Relaxed structures from a DFT study of cyclo[C(CHCH)CH(O)CHCHCHCH] adsorbed on Ru(10-11)

They can include metastable forms and reference structures, such as a clean host or a free molecule. Learned potentials proposed many of the starting structures, and made any amorphous part.

A slab (C8H7ORu56), relaxed in rev-vdW-DF2 with the first 28 atoms held:
72
Lattice="9.7555 0 0 -4.8777 9.4871 0 0 0 22.5" pbc="T T F"
Ru 3.493 0 6
Ru 8.371 1.355 6
Ru 3.493 2.711 6
Ru -1.385 4.066 6
Ru 3.493 5.421 6
Ru -1.385 6.777 6
Ru 3.493 8.132 6
Ru 0.866 0 6.343
Ru 5.743 1.355 6.343
Ru 0.866 2.711 6.343
Ru 5.744 4.066 6.343
Ru 0.866 5.421 6.343
Ru 5.744 6.777 6.343
Ru 0.866 8.132 6.343
Ru 7.241 0 8.058
Ru 2.363 1.355 8.058
Ru 7.241 2.711 8.058
Ru 2.363 4.066 8.058
Ru -2.515 5.421 8.058
Ru 2.363 6.777 8.058
Ru -2.515 8.132 8.058
Ru 4.614 0 8.401
Ru -0.264 1.355 8.401
Ru 4.614 2.711 8.401
Ru -0.264 4.066 8.401
Ru 4.614 5.421 8.401
Ru -0.264 6.777 8.401
Ru 4.614 8.132 8.401
Ru 1.23 0.016 10.146
Ru 6.09 1.365 10.149
Ru 1.219 2.725 10.138
Ru 6.104 4.059 10.142
Ru 6.099 6.788 10.148
Ru 1.242 5.425 10.15
Ru 1.228 8.131 10.159
Ru 3.471 1.36 10.507
Ru 8.345 2.72 10.474
Ru 3.475 4.059 10.488
Ru -1.421 5.431 10.466
Ru 3.506 6.785 10.487
Ru -1.418 8.145 10.48
Ru 3.48 9.473 10.495
Ru 0.127 1.395 12.123
Ru 0.148 4.08 12.103
Ru 4.977 5.408 12.143
Ru 0.14 6.773 12.103
Ru 0.169 9.484 12.133
Ru 5.031 2.69 12.189
Ru 4.985 8.167 12.159
Ru 2.375 0.042 12.444
Ru 7.242 1.365 12.411
Ru 7.298 4.035 12.427
Ru 2.356 2.647 12.503
Ru -2.44 6.762 12.51
Ru 2.357 8.175 12.519
Ru 2.317 5.45 12.592
C 2.973 3.995 13.909
C 4.415 4.239 14.006
O 2.866 6.832 14.058
C 5.005 5.554 14.241
H 5.07 3.385 14.328
C 4.934 8.055 14.302
C 6.463 5.619 14.416
C -3.373 8.068 14.427
H 6.982 4.694 14.728
C 4.188 6.777 14.659
C -2.629 6.864 14.655
H -2.889 9.023 14.712
H 4.44 8.954 14.69
H 2.386 3.909 14.843
H -1.634 6.899 15.1
H 3.994 6.727 15.755

A slab (C8H7ORu56), relaxed in rev-vdW-DF2 with the first 28 atoms held:
72
Lattice="9.7555 0 0 -4.8777 9.4871 0 0 0 22.5" pbc="T T F"
Ru 3.493 0 6
Ru 8.371 1.355 6
Ru 3.493 2.711 6
Ru -1.385 4.066 6
Ru 3.493 5.421 6
Ru -1.385 6.777 6
Ru 3.493 8.132 6
Ru 0.866 0 6.343
Ru 5.743 1.355 6.343
Ru 0.866 2.711 6.343
Ru 5.744 4.066 6.343
Ru 0.866 5.421 6.343
Ru 5.744 6.777 6.343
Ru 0.866 8.132 6.343
Ru 7.241 0 8.058
Ru 2.363 1.355 8.058
Ru 7.241 2.711 8.058
Ru 2.363 4.066 8.058
Ru -2.515 5.421 8.058
Ru 2.363 6.777 8.058
Ru -2.515 8.132 8.058
Ru 4.614 0 8.401
Ru -0.264 1.355 8.401
Ru 4.614 2.711 8.401
Ru -0.264 4.066 8.401
Ru 4.614 5.421 8.401
Ru -0.264 6.777 8.401
Ru 4.614 8.132 8.401
Ru 1.212 0.014 10.15
Ru 1.21 2.722 10.1
Ru 1.218 5.424 10.106
Ru 1.213 8.136 10.136
Ru 6.089 1.366 10.16
Ru 6.115 4.066 10.184
Ru 6.117 6.774 10.162
Ru 8.349 0.01 10.483
Ru 3.466 1.373 10.523
Ru 8.347 2.715 10.477
Ru 3.488 4.066 10.51
Ru -1.399 5.409 10.475
Ru 3.495 6.77 10.477
Ru -1.409 8.157 10.467
Ru 0.141 1.392 12.127
Ru 0.16 4.07 12.115
Ru 0.135 6.766 12.122
Ru 0.131 9.466 12.146
Ru 5.004 2.722 12.194
Ru 5.039 5.417 12.157
Ru 5.006 8.15 12.151
Ru 2.368 0.014 12.449
Ru 7.261 1.298 12.426
Ru 2.328 8.144 12.395
Ru 2.33 2.712 12.508
Ru 7.361 4.041 12.488
Ru 2.337 5.474 12.5
Ru -2.47 6.795 12.5
C -3.715 7.916 13.897
C 4.903 2.98 14.337
C 5.293 5.473 14.273
C 3.847 5.672 14.315
C 3.457 3.192 14.372
O 7.126 3.895 14.413
C 2.943 4.556 14.466
C 6.235 6.604 14.451
H -3.3 8.762 14.501
H 3.503 6.666 14.623
H 5.224 2.02 14.766
C 5.791 4.126 14.81
H 2.85 2.41 14.86
H 2.017 4.708 15.027
H -2.769 6.47 15.245
H 5.793 4.164 15.927

A slab (C8H7ORu56), relaxed in rev-vdW-DF2 with the first 28 atoms held:
72
Lattice="9.7555 0 0 -4.8777 9.4871 0 0 0 22.5" pbc="T T F"
Ru 3.493 0 6
Ru 8.371 1.355 6
Ru 3.493 2.711 6
Ru -1.385 4.066 6
Ru 3.493 5.421 6
Ru -1.385 6.777 6
Ru 3.493 8.132 6
Ru 0.866 0 6.343
Ru 5.743 1.355 6.343
Ru 0.866 2.711 6.343
Ru 5.744 4.066 6.343
Ru 0.866 5.421 6.343
Ru 5.744 6.777 6.343
Ru 0.866 8.132 6.343
Ru 7.241 0 8.058
Ru 2.363 1.355 8.058
Ru 7.241 2.711 8.058
Ru 2.363 4.066 8.058
Ru -2.515 5.421 8.058
Ru 2.363 6.777 8.058
Ru -2.515 8.132 8.058
Ru 4.614 0 8.401
Ru -0.264 1.355 8.401
Ru 4.614 2.711 8.401
Ru -0.264 4.066 8.401
Ru 4.614 5.421 8.401
Ru -0.264 6.777 8.401
Ru 4.614 8.132 8.401
Ru 1.221 0.014 10.147
Ru 6.095 1.375 10.133
Ru 6.108 4.063 10.148
Ru 1.238 5.436 10.142
Ru 1.22 8.138 10.149
Ru 1.227 2.712 10.176
Ru 6.11 6.783 10.155
Ru 8.341 0.023 10.49
Ru 3.465 1.354 10.471
Ru -1.397 2.719 10.492
Ru 3.468 4.077 10.474
Ru -1.397 5.419 10.487
Ru 3.491 6.809 10.45
Ru -1.414 8.138 10.492
Ru 5.037 0.015 12.132
Ru 5.021 2.7 12.12
Ru 4.994 5.454 12.114
Ru 0.174 6.796 12.144
Ru 5.004 8.125 12.124
Ru 0.119 1.355 12.162
Ru 0.1 4.078 12.18
Ru 2.361 0 12.414
Ru 2.358 8.121 12.413
Ru 7.231 1.308 12.529
Ru 2.394 2.69 12.536
Ru 2.42 5.455 12.484
Ru -2.519 6.85 12.462
Ru 7.174 4.098 12.575
O 8.857 1.436 13.944
C 2.578 4.188 14.081
C -0.34 5.087 14.147
C -1.763 5.464 14.228
C 0.078 3.699 14.287
H 0.388 5.859 14.445
C 1.497 3.355 14.504
H -1.966 6.538 14.494
C 7.376 3.14 14.603
C -0.954 2.662 14.714
H 3.503 4.166 14.674
C 7.013 4.51 14.68
H 6.642 2.41 14.962
H 6.048 4.846 15.063
H 1.682 2.579 15.264
H -0.729 2.355 15.76

A slab (C8H7ORu56), relaxed in rev-vdW-DF2 with the first 28 atoms held:
72
Lattice="9.7555 0 0 -4.8777 9.4871 0 0 0 22.5" pbc="T T F"
Ru 3.493 0 6
Ru 8.371 1.355 6
Ru 3.493 2.711 6
Ru -1.385 4.066 6
Ru 3.493 5.421 6
Ru -1.385 6.777 6
Ru 3.493 8.132 6
Ru 0.866 0 6.343
Ru 5.743 1.355 6.343
Ru 0.866 2.711 6.343
Ru 5.744 4.066 6.343
Ru 0.866 5.421 6.343
Ru 5.744 6.777 6.343
Ru 0.866 8.132 6.343
Ru 7.241 0 8.058
Ru 2.363 1.355 8.058
Ru 7.241 2.711 8.058
Ru 2.363 4.066 8.058
Ru -2.515 5.421 8.058
Ru 2.363 6.777 8.058
Ru -2.515 8.132 8.058
Ru 4.614 0 8.401
Ru -0.264 1.355 8.401
Ru 4.614 2.711 8.401
Ru -0.264 4.066 8.401
Ru 4.614 5.421 8.401
Ru -0.264 6.777 8.401
Ru 4.614 8.132 8.401
Ru 6.096 4.077 10.129
Ru 6.103 6.798 10.119
Ru -3.644 9.486 10.144
Ru 6.097 1.358 10.153
Ru 1.212 2.717 10.164
Ru 1.226 5.431 10.156
Ru 1.237 8.136 10.186
Ru 8.348 0.016 10.472
Ru 3.474 1.362 10.502
Ru -1.384 2.741 10.496
Ru 3.469 4.052 10.464
Ru -1.363 5.442 10.497
Ru 3.447 6.793 10.474
Ru -1.381 8.138 10.491
Ru 0.136 1.316 12.132
Ru 5.006 2.721 12.132
Ru 5.027 5.444 12.11
Ru 5.024 8.139 12.101
Ru 5.044 0.028 12.185
Ru 0.098 4.07 12.228
Ru 0.16 6.793 12.227
Ru 7.239 1.405 12.418
Ru 2.376 2.684 12.434
Ru 7.17 4.061 12.391
Ru 2.355 0.061 12.505
Ru 2.464 5.374 12.487
Ru -2.566 6.728 12.466
Ru 2.472 8.165 12.505
C -1.925 8.104 13.867
C -0.468 8.004 14.028
C -0.353 5.482 14.296
C 0.272 6.788 14.344
H 0.09 8.925 14.346
C 0.416 4.269 14.389
C 1.872 4.391 14.465
H -1.433 5.416 14.474
O 2.326 8.058 14.451
C 2.498 5.666 14.622
H 2.443 3.485 14.74
H -0.053 3.386 14.831
H -2.561 8.135 14.773
C 1.673 6.903 14.935
H 3.522 5.698 15.006
H 1.583 7.026 16.04
